Relaxed structures from a DFT study of TaCl4 (C2/m)

They can include metastable forms and reference structures, such as a clean host or a free molecule. Learned potentials proposed many of the starting structures, and made any amorphous part.

A crystal (TaCl4), relaxed in rev-vdW-DF2:
{"group": "C2/m", "cell": {"a": 11.845, "b": 6.784, "c": 8.232, "beta": 131.67}, "sites": [["Cl", "4i", 0.1874, 0, 0.1566], ["Cl", "4i", 0.2159, 0.5, 0.18], ["Cl", "8j", 0.0297, 0.2555, 0.3067], ["Ta", "4g", 0, 0.2808, 0]]}
